Relaxed structures: F-43m BeS(110) on Pnnm OsAs2(010)

5 cells of BeS(110) on 5 of OsAs2(010), with [1-11] along [10-2]; the film is strained by +2.5% and −4.5% in the plane and +0.0% along its normal. The learned potential PET-MAD placed the film on the substrate, for up to three pairs of terminations. DFT then relaxed up to 6 Å on each side of the interface, with the rest of the substrate held and the rest of the film rigid, and the same atoms of each slab alone.

The interface (80 As, 55 Be, 40 Os and 55 S atoms), relaxed in r2SCAN+rVV10:
230
Lattice="-6.0548 5.4111 0 -9.0822 -5.4111 0 0 0 56" pbc="T T F"
As -12.111 -0.939 6.813
As -9.084 -0.938 6.813
As -6.056 -0.939 6.813
As -3.029 -0.939 6.813
As -6.056 4.473 6.813
Os -10.599 -2.621 7.829
Os -7.572 -2.621 7.829
Os -4.545 -2.621 7.829
Os -7.572 2.79 7.829
Os -4.544 2.79 7.829
As -9.08 -4.453 8.513
As -12.108 0.958 8.513
As -9.08 0.958 8.513
As -6.053 0.958 8.513
As -3.025 0.958 8.513
As -10.594 -1.788 10.001
As -7.566 -1.788 10.001
As -4.539 -1.788 10.001
As -7.566 3.623 10.001
As -4.539 3.623 10.001
Os -9.081 -5.404 10.809
Os -12.109 0.006 10.809
Os -9.081 0.006 10.809
Os -6.054 0.007 10.809
Os -3.026 0.007 10.809
As -10.595 -3.661 11.644
As -7.567 -3.661 11.644
As -10.595 1.75 11.644
As -7.567 1.75 11.644
As -4.54 1.75 11.644
As -12.109 -0.923 13.067
As -9.082 -0.923 13.067
As -6.055 -0.923 13.067
As -3.027 -0.923 13.067
As -6.055 4.488 13.067
Os -10.596 -2.705 13.896
Os -7.569 -2.706 13.896
Os -4.541 -2.706 13.896
Os -7.568 2.706 13.896
Os -4.541 2.705 13.896
As -9.082 -4.488 14.725
As -12.109 0.923 14.725
As -9.082 0.923 14.725
As -6.055 0.923 14.725
As -3.027 0.923 14.725
As -10.596 -1.782 16.166
As -7.569 -1.782 16.166
As -4.541 -1.782 16.166
As -7.568 3.629 16.166
As -4.541 3.629 16.166
Os -12.109 0 16.995
Os -9.082 0 16.995
Os -6.055 0 16.995
Os -3.027 0 16.995
Os 0 0 16.995
As -10.596 -3.629 17.823
As -7.568 -3.629 17.823
As -10.596 1.782 17.823
As -7.568 1.782 17.823
As -4.541 1.782 17.823
As -12.109 -0.923 19.264
As -9.082 -0.923 19.264
As -6.055 -0.923 19.264
As -3.027 -0.923 19.264
As -6.055 4.488 19.264
Os -10.596 -2.705 20.093
Os -7.569 -2.706 20.093
Os -4.541 -2.706 20.093
Os -7.568 2.706 20.093
Os -4.541 2.705 20.093
As -9.082 -4.488 20.922
As -12.109 0.923 20.922
As -9.082 0.923 20.922
As -6.055 0.923 20.922
As -3.027 0.923 20.922
As -10.596 -1.782 22.362
As -7.569 -1.782 22.362
As -4.541 -1.782 22.362
As -7.568 3.629 22.362
As -4.541 3.629 22.362
Os -12.109 0 23.191
Os -9.082 0 23.191
Os -6.055 0 23.191
Os -3.027 0 23.191
Os 0 0 23.191
As -10.596 -3.629 24.02
As -7.568 -3.629 24.02
As -10.596 1.782 24.02
As -7.568 1.782 24.02
As -4.541 1.782 24.02
As -12.121 -0.939 25.437
As -3.027 -0.931 25.448
As -9.101 -0.927 25.454
As -6.059 -0.906 25.471
As -6.08 4.478 25.459
Os -10.618 -2.688 26.281
Os -7.568 -2.667 26.284
Os -4.555 -2.698 26.307
Os -7.582 2.69 26.304
Os -4.558 2.715 26.26
As -9.101 -4.461 27.116
As -12.142 0.935 27.067
As -9.089 0.913 27.115
As -3.03 0.914 27.098
As -6.063 0.94 27.151
As -7.583 -1.69 28.547
As -4.556 -1.645 28.533
As -4.573 3.706 28.462
As -10.682 -1.778 28.56
As -7.587 3.617 28.613
Os -9.094 -5.338 29.293
Os -9.181 0.031 29.329
Os -2.991 -0.024 29.347
Os -12.182 0.088 29.258
Os -6.015 0.161 29.412
As -10.694 1.803 29.94
As -4.367 1.878 30.03
As -7.621 -3.523 30.174
As -7.611 1.766 30.265
As -10.677 -3.714 30.369
Be -3.539 -0.839 31.771
S -9.61 -0.764 31.877
S -5.332 0.158 32.093
S -10.361 2.531 32.118
S -5.861 3.61 32.115
Be -8.327 -2.34 32.23
Be -8.819 1.138 32.215
Be -4.515 2.101 32.227
S -9.326 -4.067 32.57
Be -14.073 -0.099 32.571
Be -11.03 -1.122 33.675
S -3.047 2.477 33.748
Be -5.635 -3.232 33.813
S -2.484 -0.769 33.774
S -12.526 0.277 33.799
Be -6.96 3.335 33.849
S -7.177 -1.913 33.885
Be -6.311 -0.035 33.88
S -7.775 1.407 33.934
Be -1.585 1.062 34.016
Be -3.579 -1.067 35.531
S -9.939 -0.812 35.492
Be -4.181 2.208 35.532
S -9.346 -4.042 35.633
Be -8.408 -2.179 35.573
Be -13.839 0.01 35.568
S -5.099 0.311 35.564
Be -9.017 1.078 35.568
S -10.545 2.453 35.55
S -5.719 3.576 35.553
Be -5.683 -3.236 37.273
S -7.225 -1.867 37.273
Be -11.132 -1.072 37.273
S -2.381 -0.785 37.273
Be -6.289 0.011 37.273
S -12.674 0.297 37.273
Be -1.445 1.093 37.273
S -7.83 1.379 37.273
S -2.986 2.462 37.273
Be -6.894 3.257 37.273
S -9.344 -4.032 38.993
Be -8.408 -2.154 38.993
Be -3.564 -1.072 38.993
S -9.949 -0.785 38.993
Be -13.857 0.011 38.993
S -5.106 0.297 38.993
Be -9.013 1.093 38.993
Be -4.169 2.175 38.993
S -10.555 2.461 38.993
S -5.711 3.544 38.993
Be -5.683 -3.236 40.713
S -7.225 -1.867 40.713
Be -11.132 -1.072 40.713
S -2.381 -0.785 40.713
Be -6.289 0.011 40.713
S -12.674 0.297 40.713
Be -1.445 1.093 40.713
S -7.83 1.379 40.713
S -2.986 2.462 40.713
Be -6.894 3.257 40.713
S -9.344 -4.032 42.433
Be -8.408 -2.154 42.433
Be -3.564 -1.072 42.433
S -9.949 -0.785 42.433
Be -13.857 0.011 42.433
S -5.106 0.297 42.433
Be -9.013 1.093 42.433
Be -4.169 2.175 42.433
S -10.555 2.461 42.433
S -5.711 3.544 42.433
Be -5.683 -3.236 44.152
S -7.225 -1.867 44.153
Be -11.132 -1.072 44.152
S -2.381 -0.785 44.153
Be -6.289 0.011 44.152
S -12.674 0.297 44.153
Be -1.445 1.093 44.152
S -7.83 1.379 44.153
S -2.986 2.462 44.153
Be -6.894 3.257 44.152
Be -8.414 -2.154 45.843
Be -3.57 -1.072 45.843
Be -13.863 0.01 45.843
Be -9.019 1.092 45.843
Be -4.176 2.174 45.843
S -9.351 -4.032 45.874
S -9.957 -0.786 45.874
S -5.113 0.297 45.874
S -10.562 2.461 45.874
S -5.719 3.543 45.874
Be -5.684 -3.233 47.629
S -7.221 -1.865 47.568
Be -11.134 -1.068 47.629
S -2.378 -0.783 47.568
Be -6.29 0.014 47.629
S -12.671 0.299 47.568
Be -1.446 1.096 47.629
S -7.827 1.381 47.568
S -2.983 2.464 47.568
Be -6.895 3.261 47.629
Be -8.749 -2.227 48.868
Be -3.905 -1.145 48.868
Be -14.198 -0.063 48.868
Be -9.354 1.02 48.868
Be -4.51 2.102 48.868
S -9.409 -4.038 49.38
S -10.015 -0.791 49.38
S -5.171 0.291 49.38
S -10.62 2.456 49.38
S -5.777 3.538 49.38

The strained slab of F-43m BeS(110) alone (55 Be and 55 S atoms), relaxed in r2SCAN+rVV10:
110
Lattice="-6.0548 5.4111 0 -9.0822 -5.4111 0 0 0 30.72" pbc="T T F"
S -9.562 -3.861 6.681
S -4.718 -2.78 6.68
S -10.167 -0.615 6.681
S -5.323 0.467 6.681
S -5.929 3.714 6.681
Be -8.888 -2.048 7.168
Be -4.044 -0.966 7.168
Be -14.337 0.116 7.169
Be -9.493 1.198 7.168
Be -4.649 2.281 7.168
Be -5.842 -3.058 8.426
Be -11.293 -0.893 8.426
Be -6.448 0.188 8.426
Be -1.605 1.271 8.427
Be -7.054 3.435 8.427
S -7.382 -1.691 8.494
S -2.538 -0.608 8.494
S -12.832 0.475 8.494
S -7.987 1.556 8.494
S -3.144 2.639 8.494
S -9.514 -3.858 10.197
S -4.67 -2.778 10.197
Be -8.575 -1.98 10.222
Be -3.73 -0.899 10.222
S -10.12 -0.612 10.197
Be -14.024 0.184 10.223
S -5.275 0.469 10.197
Be -9.18 1.266 10.222
Be -4.336 2.348 10.222
S -5.88 3.716 10.197
Be -5.844 -3.06 11.92
S -7.386 -1.691 11.921
Be -11.293 -0.896 11.92
S -2.542 -0.609 11.921
Be -6.449 0.187 11.92
S -12.835 0.473 11.921
Be -1.606 1.269 11.92
S -7.991 1.555 11.921
S -3.147 2.638 11.921
Be -7.055 3.433 11.92
S -9.505 -3.856 13.64
S -4.661 -2.773 13.64
Be -8.569 -1.978 13.64
Be -3.725 -0.896 13.64
S -10.11 -0.609 13.64
Be -14.018 0.187 13.64
S -5.266 0.473 13.64
Be -9.174 1.269 13.64
Be -4.33 2.351 13.64
S -5.872 3.72 13.64
Be -5.844 -3.06 15.36
S -7.386 -1.691 15.36
Be -11.293 -0.896 15.36
S -2.542 -0.609 15.36
Be -6.449 0.187 15.36
S -12.835 0.473 15.36
Be -1.606 1.269 15.36
S -7.991 1.555 15.36
S -3.147 2.638 15.36
Be -7.055 3.433 15.36
S -9.505 -3.856 17.08
S -4.661 -2.773 17.08
Be -8.569 -1.978 17.08
Be -3.725 -0.896 17.08
S -10.11 -0.609 17.08
Be -14.018 0.187 17.08
S -5.266 0.473 17.08
Be -9.174 1.269 17.08
Be -4.33 2.351 17.08
S -5.872 3.72 17.08
Be -5.844 -3.06 18.8
S -7.386 -1.691 18.8
Be -11.293 -0.896 18.8
S -2.542 -0.609 18.8
Be -6.449 0.187 18.8
S -12.835 0.473 18.8
Be -1.606 1.269 18.8
S -7.991 1.555 18.8
S -3.147 2.638 18.8
Be -7.055 3.433 18.8
S -9.512 -3.856 20.522
S -4.668 -2.774 20.522
Be -8.575 -1.978 20.491
Be -3.731 -0.896 20.491
S -10.118 -0.609 20.522
Be -14.024 0.186 20.491
S -5.274 0.473 20.522
Be -9.18 1.268 20.491
Be -4.336 2.35 20.491
S -5.879 3.72 20.522
S -7.382 -1.689 22.215
S -2.539 -0.607 22.215
S -12.832 0.475 22.215
S -7.988 1.558 22.215
S -3.144 2.64 22.215
Be -5.845 -3.057 22.276
Be -11.294 -0.892 22.276
Be -6.451 0.19 22.276
Be -1.607 1.272 22.276
Be -7.056 3.437 22.276
Be -8.909 -2.051 23.515
Be -4.066 -0.969 23.515
Be -14.359 0.114 23.515
Be -9.515 1.196 23.515
Be -4.671 2.278 23.515
S -9.57 -3.862 24.027
S -4.727 -2.779 24.027
S -10.176 -0.615 24.027
S -5.332 0.467 24.027
S -5.938 3.714 24.027
